Relaxed structures from a DFT study of an O vacancy in amorphous In-Ga-Zn oxide (In:Ga:Zn = 1:1:2)

They can include metastable forms and reference structures, such as a clean host or a free molecule. Learned potentials proposed many of the starting structures, and made any amorphous part.

A periodic cell (Ga18In18O89Zn36, charge +2), relaxed in HSE06:
161
Lattice="12.7268 0 0 0 12.7268 0 0 0 12.7268" pbc="T T T"
O 8.776 2.365 0.111
O 5.274 10.061 0.093
Zn 2.477 12.674 0.147
O 2.499 3.126 0.257
Zn 10.841 9.873 0.481
O 4.325 0.279 0.552
In 4.462 2.527 0.584
Ga 10.463 2.398 0.903
Ga 2.037 4.805 0.859
Zn 7.766 0.935 0.994
In 5.582 5.79 0.996
O 3.414 6.048 0.969
O 12.301 8.624 1.044
O 11.243 0.662 1.147
O 10.998 4.252 1.144
O 7.824 4.975 1.074
Ga 9.597 5.569 1.116
O 1.525 11.335 1.057
Zn 8.183 10.877 1.211
Zn 2.671 7.786 1.695
O 6.319 1.975 1.797
In 5.379 9.688 2.26
O 10.823 10.65 2.33
O 8.724 12.458 2.332
O 5.754 7.664 2.405
O 6.148 11.562 2.415
Zn 7.124 3.707 2.506
O 1.324 4.529 2.509
O 9.343 6.543 2.625
O 8.145 9.401 2.614
Ga 10.595 12.478 2.592
O 3.804 2.426 2.681
Ga 2.173 11.16 2.725
In 4.965 0.57 2.758
O 3.371 9.72 2.772
O 10.497 2.419 2.885
O 5.59 4.917 2.925
Zn 7.705 7.509 2.89
In 12.164 3.808 2.998
Zn 12.634 8.702 2.954
O 1.598 7.675 3.3
O 2.91 12.709 3.337
Ga 9.766 9.708 3.505
Zn 2.117 1.81 3.606
O 10.98 8.397 3.94
O 0.884 10.41 3.881
O 11.996 5.586 4.045
Zn 1.521 5.808 3.985
Ga 10.491 6.641 4.023
In 4.356 3.696 4.247
O 8.077 3.715 4.165
In 7.427 11.803 4.151
O 11.395 12.607 4.24
Ga 9.349 2.446 4.296
O 0.517 2.562 4.324
In 5.154 6.727 4.267
O 3.499 5.564 4.695
In 2.489 9.13 4.735
O 5.609 0.416 4.759
O 8.304 0.92 4.755
O 7.153 6.988 4.821
O 6.349 10.154 4.971
O 9.028 10.521 5.003
Ga 12.496 11.375 5.061
O 4.308 8.292 5.342
Zn 3.684 0.074 5.36
Zn 12.037 1.46 5.361
O 3.146 2.079 5.383
Zn 7.902 5.178 5.463
O 9.754 5.924 5.494
Zn 6.726 1.871 5.591
Zn 7.569 8.799 5.569
O 5.754 3.526 5.746
O 3.437 10.927 5.706
O 10.368 2.443 5.847
O 1.211 5.171 5.94
O 0.658 12.674 6.008
Zn 11.982 5.467 6.069
Ga 4.912 9.924 6.093
O 11.812 10.04 6.113
O 1.588 8.184 6.307
In 1.791 3.269 6.443
Zn 9.269 0.806 6.457
Zn 2.575 6.489 6.521
Ga 0.007 8.708 7.015
In 9.941 10.334 7.013
O 11.653 7.231 7.139
O 8.728 8.624 7.095
Zn 9.575 6.736 7.2
O 7.901 1.921 7.3
O 10.316 12.291 7.291
Zn 4.965 3.06 7.422
O 0.365 2.188 7.504
Zn 9.46 3.437 7.531
O 8.24 5.009 7.485
Ga 0.785 0.405 7.74
O 11.33 4.67 7.715
O 3.94 6.516 7.817
O 5.435 9.663 7.82
O 3.184 3.649 7.959
O 5.362 1.245 8.137
Zn 5.014 7.909 8.604
O 0.295 9.542 8.632
O 2.324 12.669 8.724
Ga 7.135 1.15 8.78
Ga 11.74 6.236 8.818
Ga 3.839 5.093 8.923
Zn 10.578 0.265 9.007
O 10.191 2.269 9.047
O 5.603 4.332 9.007
Ga 7.205 5.324 9.003
O 6.804 7.122 9.035
In 12.013 3.231 9.075
O 0.855 6.505 9.069
O 7.519 12.111 9.137
O 9.956 7.002 9.211
In 8.418 8.445 9.197
Zn 6.089 10.813 9.163
O 12.509 12.554 9.205
O 9.864 10.058 9.3
In 4.096 0.532 9.53
In 1.632 8.369 9.682
O 3.682 8.343 10.085
Zn 11.62 9.706 10.079
Ga 1.268 11.956 10.117
O 0.853 3.445 10.341
O 11.463 5.036 10.324
O 7.253 2.076 10.358
O 7.194 9.653 10.402
O 8.115 4.815 10.539
Zn 1.346 5.33 10.524
Zn 5.606 3.173 10.576
O 3.272 5.387 10.619
O 4.81 11.61 10.609
O 9.964 0.136 10.842
Zn 9.217 2.014 10.834
Zn 9.712 5.81 10.779
O 2.006 10.485 10.822
In 8.621 11.27 10.835
O 4.056 1.995 10.958
O -0.001 8.337 11.082
Zn 2.156 2.449 11.19
Zn 3.768 9.787 11.426
O 1.29 0.536 11.505
Zn 3.746 6.958 11.672
Zn 6.423 8.687 11.802
O 11.992 10.922 11.752
In 11.816 0.279 11.921
O 11.338 2.357 11.898
Zn 12.121 4.118 11.961
Zn 7.623 3.9 12.169
O 5.658 7.077 12.161
Ga 5.527 11.866 12.339
O 5.641 3.968 12.437
O 0.705 5.519 12.46
O 10.222 6.578 12.476
Zn 12.117 7.069 12.471
In 0.911 9.716 12.526
O 9.118 10.065 12.475
O 7.296 12.198 12.465
O 2.668 8.529 12.666

A periodic cell (Ga18In18O89Zn36, charge +2), relaxed in r2SCAN:
161
Lattice="12.7268 0 0 0 12.7268 0 0 0 12.7268" pbc="T T T"
O 5.29 10.045 0.083
In 4.362 2.432 0.423
Zn 10.771 10.014 0.523
O 4.456 0.328 0.579
Ga 10.541 2.386 0.758
Ga 2.034 4.942 0.77
Zn 7.801 0.998 0.939
O 3.473 6.129 0.886
Zn 0.593 0.297 1.042
O 11.204 0.491 0.953
In 5.598 5.802 0.962
O 12.15 8.65 0.972
Ga 9.665 5.487 1.126
O 1.303 11.269 1.068
O 7.782 5.059 1.177
Zn 8.137 10.947 1.154
O 10.913 4.122 1.377
Zn 2.674 7.844 1.579
O 6.436 2.008 1.867
O 0.661 1.863 2.058
O 5.961 7.614 2.307
In 5.487 9.646 2.28
O 6.231 11.532 2.258
O 8.727 12.459 2.305
O 10.927 10.807 2.433
O 3.843 2.44 2.534
O 1.54 4.553 2.47
Zn 6.977 3.716 2.569
O 9.555 6.575 2.583
O 8.266 9.435 2.574
O 3.418 9.612 2.636
Ga 2.269 11.092 2.555
In 4.99 0.566 2.694
Zn 7.926 7.532 2.745
Ga 10.575 12.714 2.664
O 10.405 2.006 2.807
In 12.407 3.599 2.795
Zn 12.571 8.884 2.843
O 5.351 4.98 3.078
O 1.521 7.713 3.136
Zn 2.097 1.746 3.255
O 2.961 12.599 3.283
Ga 9.828 9.814 3.522
Zn 1.326 5.91 3.837
O 0.921 10.421 3.791
O 12.107 5.518 3.93
Ga 10.686 6.665 4.018
O 11.017 8.464 3.99
In 7.395 11.812 4.037
O 8.152 3.899 4.051
Ga 9.283 2.502 4.157
In 4.039 3.666 4.247
In 5.421 6.744 4.192
O 11.551 0.014 4.341
In 2.424 9.06 4.582
O 5.647 0.233 4.674
O 8.265 1.001 4.65
O 7.395 7.006 4.748
O 6.247 9.902 4.655
O 0.129 3.086 4.803
O 8.963 10.599 5.015
Ga 12.629 11.419 5.024
O 2.804 2.013 5.138
O 2.618 5.101 5.166
O 4.202 8.01 5.234
Zn 3.06 12.636 5.305
Zn 8.074 5.24 5.44
Zn 11.954 1.54 5.516
Zn 6.545 1.751 5.502
O 10.01 5.846 5.545
Zn 7.681 8.864 5.458
O 5.551 3.381 5.644
Zn 11.491 4.437 5.615
O 3.407 10.708 5.568
O 10.243 2.7 5.793
Ga 4.914 9.78 5.933
O 1.46 8.044 6.117
O 11.82 10.124 6.058
O 1.116 12.358 6.08
Zn 9.196 0.678 6.259
In 1.663 3.404 6.368
Zn 2.802 6.68 6.395
O 8.763 8.636 7.015
Ga 0.052 8.841 6.968
In 9.96 10.384 7.037
O 10.438 12.395 7.128
O 7.807 1.714 7.177
O 12.678 4.61 7.191
Zn 9.752 6.82 7.188
O 0.239 1.937 7.35
Zn 4.973 3.053 7.44
O 8.134 4.828 7.351
O 11.606 7.482 7.383
Zn 9.094 3.203 7.493
O 4.16 6.537 7.644
O 5.474 9.602 7.65
Ga 0.813 0.234 7.778
O 3.149 3.686 7.917
O 5.249 1.181 8.057
Ga 12.469 6.151 8.243
Zn 5.026 7.941 8.623
O 0.401 9.677 8.557
Ga 7.017 0.957 8.652
Zn 10.577 0.447 8.821
Ga 3.932 5.178 8.782
O 2.262 0.071 8.947
O 10.238 2.449 8.911
In 12.158 3.254 8.908
O 5.683 4.369 8.944
O 1.387 6.58 8.91
O 7.471 11.935 8.904
Ga 7.424 5.411 8.989
O 9.297 6.639 9.067
O 6.687 7.1 9.09
In 8.309 8.44 9.125
Zn 5.956 10.742 9.101
O 9.851 10.02 9.222
O 12.443 12.523 9.254
In 4.109 0.552 9.619
O 11.733 5.221 9.688
In 1.704 8.521 9.683
Zn 11.625 9.683 9.976
O 3.767 8.422 10.081
O 7.205 1.908 10.188
O 1.031 3.399 10.193
O 7.119 9.659 10.349
Ga 1.222 12.119 10.358
O 9.713 0.265 10.537
Zn 5.869 3.254 10.52
O 8.291 4.509 10.487
Zn 1.04 5.442 10.549
O 3.276 5.352 10.498
Zn 9.073 2.262 10.63
Zn 2.887 3.432 10.642
Zn 10.004 5.622 10.561
O 4.836 11.591 10.601
In 8.511 11.287 10.745
O 1.966 10.537 10.817
O 4.249 2.137 10.9
O 12.7 8.293 10.959
Zn 3.741 9.887 11.473
In 11.461 0.191 11.612
Zn 3.745 6.961 11.593
Zn 6.341 8.678 11.737
O 11.845 10.856 11.651
O 0.896 0.556 11.761
O 11.482 2.363 11.825
Zn 0.676 2.578 11.969
O 5.666 7.023 12.056
Zn 7.676 3.996 12.275
O 10.251 6.321 12.339
O 0.78 5.744 12.419
Zn 12.055 7.049 12.437
O 9.085 10.137 12.427
Ga 5.531 11.888 12.388
O 7.316 12.264 12.379
O 5.666 3.953 12.459
O 2.612 8.551 12.549
In 0.812 9.702 12.451
O 8.837 2.39 12.695
O 2.425 3.314 12.658

A periodic cell (Ga18In18O89Zn36, charge +2), relaxed in HSE06:
161
Lattice="12.7268 0 0 0 12.7268 0 0 0 12.7268" pbc="T T T"
O 5.29 10.049 0.075
In 4.361 2.435 0.421
Zn 10.782 10.024 0.524
O 4.48 0.344 0.578
Ga 10.532 2.373 0.788
Ga 2.038 4.944 0.757
Zn 7.796 0.991 0.948
O 3.476 6.128 0.88
Zn 0.58 0.296 1.049
O 11.201 0.477 0.972
In 5.593 5.798 0.954
O 12.165 8.665 0.971
Ga 9.67 5.479 1.133
O 1.306 11.271 1.078
O 7.784 5.063 1.174
Zn 8.14 10.943 1.155
O 10.902 4.104 1.41
Zn 2.675 7.843 1.572
O 6.446 2.005 1.885
O 0.655 1.873 2.058
O 5.959 7.631 2.293
In 5.472 9.65 2.26
O 6.223 11.519 2.262
O 8.72 12.443 2.317
O 10.921 10.807 2.44
O 3.861 2.45 2.528
O 1.532 4.567 2.451
Zn 6.982 3.727 2.569
O 9.556 6.566 2.584
O 8.275 9.431 2.571
O 3.421 9.62 2.635
Ga 2.272 11.094 2.56
In 5.002 0.573 2.688
Zn 7.931 7.535 2.732
Ga 10.564 12.706 2.68
O 10.374 1.98 2.81
In 12.423 3.612 2.789
Zn 12.573 8.889 2.847
O 5.345 5.001 3.08
O 1.529 7.724 3.136
Zn 2.114 1.755 3.228
O 2.97 12.604 3.268
Ga 9.826 9.815 3.521
Zn 1.324 5.916 3.824
O 0.931 10.428 3.8
O 12.105 5.524 3.924
Ga 10.685 6.664 4.015
O 11.011 8.461 3.979
In 7.389 11.799 4.032
O 8.146 3.879 4.064
Ga 9.27 2.482 4.168
In 4.048 3.667 4.244
In 5.435 6.767 4.166
O 11.559 0.007 4.349
In 2.431 9.062 4.577
O 5.652 0.222 4.652
O 8.261 0.979 4.66
O 7.394 7.007 4.738
O 6.25 9.905 4.669
O 0.118 3.099 4.793
O 8.963 10.592 5.01
Ga 12.637 11.418 5.036
O 2.795 2.032 5.119
O 2.623 5.094 5.146
O 4.21 8.004 5.214
Zn 3.048 12.63 5.285
Zn 8.085 5.238 5.441
Zn 11.951 1.552 5.505
Zn 6.542 1.731 5.502
O 10.014 5.852 5.543
Zn 7.689 8.863 5.453
O 5.533 3.351 5.639
Zn 11.493 4.444 5.609
O 3.409 10.699 5.551
O 10.236 2.687 5.794
Ga 4.914 9.783 5.931
O 1.48 8.054 6.112
O 11.834 10.122 6.069
O 1.127 12.355 6.088
Zn 9.181 0.671 6.274
In 1.664 3.409 6.345
Zn 2.83 6.68 6.357
O 8.768 8.648 7.016
Ga 0.071 8.832 6.967
In 9.973 10.372 7.033
O 10.407 12.372 7.143
O 7.799 1.706 7.19
O 12.688 4.606 7.184
Zn 9.766 6.838 7.189
O 0.256 1.941 7.342
Zn 4.959 3.051 7.441
O 8.139 4.829 7.36
O 11.631 7.468 7.361
Zn 9.085 3.192 7.509
O 4.136 6.546 7.657
O 5.449 9.616 7.653
Ga 0.836 0.248 7.779
O 3.135 3.699 7.892
O 5.246 1.185 8.09
Ga 12.475 6.143 8.239
Zn 5.021 7.945 8.617
O 0.41 9.652 8.559
Ga 7.013 0.964 8.671
Zn 10.598 0.437 8.826
Ga 3.915 5.177 8.774
O 10.259 2.441 8.916
In 12.167 3.256 8.883
O 5.667 4.376 8.938
O 1.368 6.585 8.937
O 7.461 11.948 8.938
O 2.265 0.083 8.967
Ga 7.412 5.417 8.985
O 9.31 6.664 9.066
O 6.694 7.109 9.07
In 8.313 8.442 9.116
Zn 5.96 10.743 9.106
O 9.854 10.012 9.213
O 12.457 12.521 9.234
In 4.104 0.556 9.637
O 11.724 5.206 9.665
In 1.696 8.514 9.699
Zn 11.63 9.689 9.975
O 3.752 8.421 10.085
O 7.222 1.933 10.187
O 1.015 3.388 10.194
O 7.133 9.649 10.345
Ga 1.206 12.121 10.358
O 9.727 0.244 10.543
Zn 5.863 3.26 10.512
O 8.268 4.541 10.488
O 3.272 5.346 10.489
Zn 1.014 5.429 10.549
Zn 9.093 2.231 10.65
Zn 9.995 5.629 10.555
O 4.833 11.604 10.607
Zn 2.874 3.439 10.657
In 8.511 11.28 10.747
O 1.954 10.546 10.818
O 4.243 2.143 10.901
O 12.705 8.307 10.972
Zn 3.728 9.892 11.469
In 11.449 0.188 11.64
Zn 3.752 6.958 11.584
O 11.857 10.869 11.65
Zn 6.346 8.679 11.74
O 0.872 0.551 11.761
O 11.465 2.345 11.858
Zn 0.661 2.57 11.962
O 5.666 7.024 12.066
Zn 7.678 3.995 12.274
O 10.267 6.297 12.347
O 0.781 5.741 12.419
Zn 12.062 7.06 12.445
O 9.096 10.151 12.423
Ga 5.534 11.889 12.386
O 7.315 12.257 12.38
O 5.665 3.946 12.474
In 0.815 9.715 12.452
O 2.601 8.564 12.551
O 8.836 2.386 12.707
O 2.425 3.31 12.662

A periodic cell (Ga18In18O89Zn36), relaxed in r2SCAN:
161
Lattice="12.7268 0 0 0 12.7268 0 0 0 12.7268" pbc="T T T"
O 2.399 8.695 0.022
O 2.725 3.508 0.119
O 8.428 9.326 0.448
O 4.584 0.481 0.488
Ga 10.615 2.452 0.714
In 4.664 2.695 0.653
Zn 10.425 9.579 0.679
Zn 7.863 0.979 0.8
Ga 2.109 5.092 0.885
O 3.52 6.327 0.89
O 11.177 0.449 0.981
O 7.936 5.059 1.018
Ga 9.736 5.57 1
In 5.701 6.022 0.976
O 11.039 4.267 1.134
O 12.08 8.509 1.082
Zn 0.522 0.309 1.153
Zn 7.724 10.944 1.194
O 1.145 11.274 1.26
O 0.68 2.151 1.577
Zn 2.752 7.989 1.739
O 6.519 1.929 1.796
Zn 8.091 7.997 1.945
O 6.167 7.775 2.129
O 8.653 12.414 2.178
O 5.458 4.467 2.295
O 9.591 6.842 2.28
Zn 7.249 3.7 2.376
O 10.694 10.568 2.409
O 1.378 4.825 2.543
O 6.196 11.238 2.463
Ga 10.497 12.437 2.534
In 5.021 0.413 2.56
O 3.832 2.295 2.608
O 10.576 2.259 2.704
Ga 2.193 11.106 2.716
In 12.319 3.745 2.817
O 3.406 9.688 2.798
Zn 12.596 8.496 2.941
Zn 2.003 1.84 3.063
In 5.473 9.375 3.216
O 2.917 12.678 3.293
O 1.615 7.692 3.366
O 8.261 9.149 3.493
Ga 9.96 9.75 3.885
In 4.471 3.693 3.987
O 8.277 3.973 3.985
Ga 10.192 6.633 3.974
O 0.93 10.409 3.99
O 11.568 12.663 4.048
Ga 9.466 2.618 4.1
O 11.36 5.212 4.13
Zn 1.885 5.877 4.088
O 11.085 8.28 4.134
In 7.504 11.825 4.108
O 0.723 2.658 4.396
O 8.411 1.067 4.492
O 5.712 0.355 4.591
O 3.665 5.42 4.716
In 2.455 9.133 4.81
O 4.426 8.432 5.11
O 6.437 10.114 5.091
O 9.237 11.035 5.075
Ga 12.51 11.423 5.059
Zn 3.707 0.127 5.237
Zn 12.125 1.492 5.213
O 8.79 6.683 5.183
Zn 7.767 8.518 5.298
Zn 6.827 1.825 5.392
O 3.405 2.078 5.495
O 5.925 3.519 5.524
Zn 7.508 5.029 5.487
O 10.477 2.495 5.68
In 5.197 6.503 5.69
O 3.512 10.984 5.71
O 1.215 5.234 5.909
Zn 11.996 5.257 5.914
O 11.643 10.119 6.036
O 0.59 0.003 6.085
Zn 9.416 0.761 6.123
Ga 4.952 9.968 6.182
In 1.793 3.228 6.263
O 1.515 8.307 6.445
Zn 4.74 2.803 6.928
O 11.535 7.149 6.882
Ga 12.516 8.739 6.886
Zn 9.481 6.786 7.014
O 8.662 8.764 7.042
O 8.03 1.848 7.074
Zn 2.004 6.537 7.139
In 9.797 10.526 7.109
O 10.466 12.444 7.225
O 8.382 4.966 7.339
Zn 9.639 3.409 7.375
O 0.43 2.277 7.608
O 11.386 4.611 7.612
O 3.958 6.559 7.599
Ga 0.685 0.467 7.835
O 5.343 1.149 7.786
O 3.223 3.653 7.821
O 5.287 9.543 7.897
Ga 7.112 1.026 8.421
Ga 11.716 6.258 8.582
O 12.683 9.454 8.575
Ga 4.019 5.057 8.698
O 7.457 11.948 8.672
O 2.231 0.045 8.829
O 5.73 4.329 8.848
O 0.916 6.584 8.832
Zn 4.955 7.858 8.817
Zn 10.565 0.507 8.881
Ga 7.34 5.261 8.873
O 6.778 7.03 8.928
O 10.261 2.435 9.028
O 9.898 6.979 9.047
In 8.315 8.431 9.128
Zn 5.91 10.782 9.16
In 4.073 0.747 9.332
In 12.14 3.298 9.258
O 9.722 10.1 9.316
O 12.438 12.62 9.361
In 1.478 8.54 9.675
O 7.252 1.842 10.052
O 3.526 8.319 10.129
Zn 11.413 9.589 10.12
O 11.735 5.223 10.16
O 3.247 5.425 10.343
Ga 1.311 12.178 10.339
Zn 5.872 3.132 10.415
O 8.32 4.616 10.354
O 7.153 9.662 10.391
O 4.849 11.868 10.371
O 1.09 3.389 10.477
In 8.37 11.397 10.526
O 9.704 0.212 10.604
Zn 9.087 2.208 10.625
Zn 1.047 5.453 10.554
Zn 9.885 5.721 10.636
O 4.216 2.164 10.748
O 1.794 10.499 10.811
Zn 2.973 3.558 10.887
O 12.611 8.307 11.051
Zn 3.781 6.929 11.615
Zn 3.566 9.765 11.598
In 11.479 0.081 11.654
O 0.901 0.438 11.831
O 11.527 2.258 11.792
O 11.414 10.678 11.888
O 5.719 7.151 11.976
Zn 7.706 4.055 12.132
Zn 6.541 8.861 12.127
O 5.772 4 12.187
Ga 5.426 11.986 12.151
Zn 0.77 2.541 12.257
O 10.202 6.595 12.286
O 7.317 12.154 12.303
O 0.915 5.819 12.431
Zn 12.108 6.966 12.466
O 8.879 2.415 12.635
In 0.603 9.755 12.579
O 5.153 10.211 12.553

A periodic cell (Ga18In18O89Zn36), relaxed in HSE06:
161
Lattice="12.7268 0 0 0 12.7268 0 0 0 12.7268" pbc="T T T"
O 2.756 3.514 0.121
O 2.359 8.753 0.068
O 4.615 0.492 0.484
O 8.405 9.306 0.471
Ga 10.596 2.465 0.742
In 4.68 2.705 0.668
Zn 10.409 9.545 0.677
Zn 7.854 0.974 0.799
Ga 2.122 5.091 0.869
O 3.52 6.341 0.87
O 11.166 0.436 1.014
O 7.943 5.071 1.018
Ga 9.739 5.583 1
In 5.686 6.053 1.023
O 11.036 4.28 1.137
O 12.081 8.513 1.085
Zn 0.502 0.32 1.157
Zn 7.708 10.942 1.188
O 1.127 11.288 1.284
O 0.685 2.164 1.566
Zn 2.748 7.997 1.741
O 6.522 1.929 1.806
Zn 8.066 7.987 1.971
O 6.139 7.775 2.182
O 8.643 12.398 2.181
O 5.466 4.472 2.286
O 9.581 6.84 2.289
Zn 7.263 3.71 2.362
O 10.656 10.532 2.408
O 1.381 4.838 2.524
O 6.192 11.235 2.474
Ga 10.481 12.386 2.537
In 5.031 0.42 2.55
O 3.853 2.309 2.614
O 10.595 2.302 2.714
Ga 2.193 11.116 2.721
In 12.325 3.769 2.805
O 3.406 9.703 2.815
Zn 12.588 8.487 2.944
Zn 2.015 1.87 3.045
In 5.46 9.392 3.236
O 2.932 12.688 3.267
O 1.614 7.706 3.371
O 8.241 9.111 3.53
Ga 9.932 9.726 3.888
In 4.491 3.702 3.982
O 8.266 3.941 3.995
Ga 10.197 6.632 3.974
O 0.941 10.431 4.007
O 11.547 12.638 4.044
Ga 9.47 2.603 4.104
O 11.383 5.231 4.123
Zn 1.897 5.881 4.072
O 11.079 8.281 4.138
In 7.497 11.819 4.111
O 0.722 2.674 4.382
O 8.419 1.05 4.485
O 5.719 0.357 4.571
O 3.687 5.431 4.678
In 2.448 9.146 4.81
O 4.408 8.444 5.118
O 6.417 10.121 5.094
O 9.224 11.016 5.067
Ga 12.5 11.421 5.068
Zn 3.712 0.129 5.207
Zn 12.124 1.49 5.165
O 8.817 6.66 5.196
Zn 7.736 8.478 5.32
Zn 6.838 1.828 5.372
O 3.392 2.081 5.48
O 5.916 3.51 5.514
Zn 7.527 5.024 5.495
O 10.477 2.478 5.678
In 5.188 6.518 5.672
O 3.503 10.993 5.712
O 1.241 5.24 5.903
Zn 12.026 5.288 5.907
O 0.557 0.015 6.084
Zn 9.41 0.763 6.127
O 11.65 10.12 6.061
In 1.798 3.235 6.242
Ga 4.935 9.976 6.183
O 1.518 8.314 6.435
Zn 4.727 2.781 6.909
O 11.553 7.163 6.892
Ga 12.535 8.749 6.907
Zn 9.494 6.78 7.023
O 8.655 8.761 7.046
O 8.023 1.849 7.066
Zn 2.009 6.552 7.147
In 9.791 10.509 7.094
O 10.404 12.422 7.247
Zn 9.639 3.403 7.382
O 8.383 4.965 7.355
O 0.472 2.29 7.606
O 11.396 4.624 7.594
O 3.967 6.553 7.598
Ga 0.703 0.479 7.825
O 5.344 1.148 7.789
O 3.229 3.671 7.782
O 5.258 9.558 7.898
Ga 7.113 1.034 8.416
Ga 11.729 6.266 8.579
O 12.712 9.448 8.594
Ga 4.032 5.042 8.682
O 7.443 11.959 8.679
O 2.228 0.039 8.833
O 0.922 6.599 8.841
Zn 4.947 7.866 8.797
Zn 10.59 0.502 8.887
O 5.74 4.34 8.859
Ga 7.343 5.27 8.887
O 6.787 7.041 8.943
O 10.293 2.434 9.03
O 9.912 6.994 9.048
In 8.325 8.43 9.123
In 12.158 3.316 9.207
Zn 5.916 10.777 9.162
In 4.073 0.713 9.313
O 9.72 10.094 9.306
O 12.447 12.62 9.326
In 1.479 8.539 9.717
O 7.283 1.857 10.034
O 11.742 5.215 10.135
Zn 11.419 9.602 10.115
O 3.522 8.295 10.155
O 3.253 5.39 10.324
Ga 1.283 12.17 10.327
Zn 5.866 3.106 10.401
O 8.328 4.642 10.364
O 7.176 9.663 10.381
O 4.858 11.87 10.368
O 1.064 3.375 10.48
In 8.369 11.404 10.501
O 9.713 0.197 10.607
Zn 9.112 2.2 10.638
Zn 1.046 5.439 10.55
Zn 9.903 5.734 10.633
O 4.202 2.153 10.683
O 1.782 10.505 10.817
Zn 2.954 3.526 10.889
O 12.612 8.325 11.066
Zn 3.851 6.857 11.571
Zn 3.549 9.743 11.633
In 11.448 0.075 11.696
O 0.854 0.418 11.82
O 11.491 2.236 11.832
O 11.4 10.678 11.896
O 5.753 7.134 12.011
Zn 7.697 4.077 12.13
Zn 6.553 8.863 12.111
Ga 5.431 11.985 12.141
Zn 0.724 2.531 12.248
O 5.777 3.957 12.174
O 10.221 6.594 12.29
O 7.322 12.144 12.29
O 0.923 5.812 12.423
Zn 12.128 6.978 12.473
O 5.162 10.211 12.536
In 0.581 9.785 12.594
O 8.872 2.418 12.652

A periodic cell (Ga18In18O89Zn36), relaxed in r2SCAN:
161
Lattice="12.7268 0 0 0 12.7268 0 0 0 12.7268" pbc="T T T"
O 2.626 3.469 0.059
O 4.471 0.372 0.527
In 4.531 2.508 0.482
Zn 10.707 9.908 0.606
Ga 10.623 2.396 0.704
Zn 7.831 0.954 0.847
O 11.225 0.481 0.944
Ga 2.039 5.04 0.89
In 5.609 5.879 0.944
O 7.953 5.007 1.01
Ga 9.751 5.493 1.012
O 3.47 6.228 0.966
O 12.192 8.607 1.047
Zn 0.592 0.28 1.093
O 11.018 4.168 1.229
Zn 7.948 10.852 1.246
O 1.28 11.264 1.197
O 0.674 2.108 1.617
Zn 2.767 7.949 1.708
O 6.459 1.945 1.785
O 6.122 7.748 2.021
Zn 7.964 7.648 2.236
O 8.71 12.457 2.24
O 9.584 6.758 2.306
Zn 7.246 3.684 2.399
O 10.922 10.77 2.408
O 6.205 11.318 2.381
O 3.824 2.345 2.546
O 1.312 4.8 2.549
In 5.025 0.449 2.591
O 5.628 4.7 2.617
Ga 10.555 12.656 2.602
Ga 2.235 11.119 2.713
O 10.504 2.094 2.752
O 8.321 9.454 2.815
O 3.41 9.667 2.755
In 12.306 3.668 2.87
Zn 12.678 8.618 2.917
In 5.484 9.441 3.002
Zn 2.009 1.835 3.078
O 1.64 7.676 3.344
O 2.93 12.694 3.316
Ga 9.981 9.782 3.617
In 4.503 3.648 4.006
O 8.283 3.937 4.034
Ga 10.252 6.666 3.994
O 11.088 8.336 3.991
O 0.956 10.405 3.963
In 7.533 11.818 4.041
Zn 1.857 5.851 4.077
Ga 9.439 2.562 4.168
O 11.32 5.182 4.154
O 11.525 12.697 4.213
O 0.718 2.633 4.427
O 5.715 0.295 4.623
O 8.408 0.991 4.61
O 3.563 5.281 4.811
In 2.489 9.099 4.788
O 6.463 10.014 4.905
O 8.759 6.935 5.077
O 4.437 8.353 5.088
O 9.106 10.651 5.053
Ga 12.542 11.415 5.07
Zn 3.685 0.081 5.26
Zn 7.946 8.787 5.3
Zn 12.157 1.499 5.373
Zn 6.797 1.724 5.504
O 3.41 2.026 5.522
Zn 7.395 4.981 5.476
O 5.906 3.416 5.585
In 5.156 6.419 5.639
O 3.568 10.915 5.64
O 10.454 2.488 5.741
O 1.151 5.223 5.909
Zn 11.948 5.19 5.936
O 11.687 10.086 6.019
Ga 5.011 9.887 6.088
O 0.688 12.667 6.115
In 1.835 3.256 6.248
Zn 9.406 0.79 6.252
O 1.519 8.273 6.412
O 11.478 7.133 6.847
Ga 12.524 8.688 6.859
Zn 4.718 2.727 6.998
Zn 9.397 6.806 6.974
Zn 1.991 6.504 7.114
O 8.663 8.758 7.13
In 9.892 10.434 7.139
O 7.997 1.821 7.182
O 10.469 12.372 7.216
O 8.355 4.998 7.292
Zn 9.584 3.408 7.422
O 0.394 2.267 7.518
O 11.319 4.583 7.624
O 3.942 6.564 7.573
Ga 0.745 0.483 7.841
O 5.386 9.586 7.822
O 5.354 1.117 7.927
O 3.219 3.65 7.853
O 12.691 9.435 8.537
Ga 7.131 0.996 8.576
Ga 11.663 6.24 8.566
Ga 4 5.091 8.697
Zn 4.984 7.892 8.722
O 0.872 6.566 8.789
O 2.269 0.101 8.871
Zn 10.51 0.388 8.906
O 5.708 4.362 8.878
Ga 7.328 5.286 8.863
O 6.781 7.047 8.899
O 7.523 11.958 8.923
O 10.231 2.356 9.031
O 9.874 6.927 9.049
In 12.097 3.258 9.231
In 8.347 8.412 9.198
Zn 5.999 10.785 9.159
O 12.46 12.657 9.345
O 9.768 10.051 9.366
In 4.125 0.667 9.489
In 1.5 8.511 9.589
O 3.553 8.344 10.021
O 11.712 5.19 10.139
Zn 11.485 9.609 10.132
O 7.221 1.92 10.152
O 3.191 5.438 10.333
Ga 1.311 12.179 10.339
O 1.067 3.38 10.4
O 8.268 4.654 10.368
O 7.078 9.576 10.401
Zn 5.845 3.223 10.451
Zn 0.983 5.444 10.54
O 4.793 11.709 10.473
O 9.716 0.15 10.651
Zn 9.089 2.103 10.665
Zn 9.879 5.684 10.653
O 1.861 10.501 10.734
Zn 2.927 3.557 10.804
In 8.479 11.2 10.846
O 4.224 2.169 10.855
O 12.682 8.292 11.029
Zn 3.629 9.838 11.413
In 11.545 0.153 11.605
Zn 3.608 6.972 11.642
O 0.984 0.502 11.809
O 11.545 2.307 11.765
O 11.766 10.797 11.768
O 5.582 6.984 11.923
Zn 6.221 8.722 11.913
Zn 7.703 3.989 12.136
Zn 0.78 2.56 12.235
O 5.735 3.974 12.313
O 10.247 6.512 12.317
Ga 5.437 11.892 12.267
O 0.89 5.821 12.425
O 7.247 12.206 12.378
Zn 12.109 7.025 12.479
In 0.79 9.725 12.515
O 2.56 8.581 12.631
O 8.965 10.012 12.573
O 5.109 10.117 12.642
O 8.885 2.374 12.66
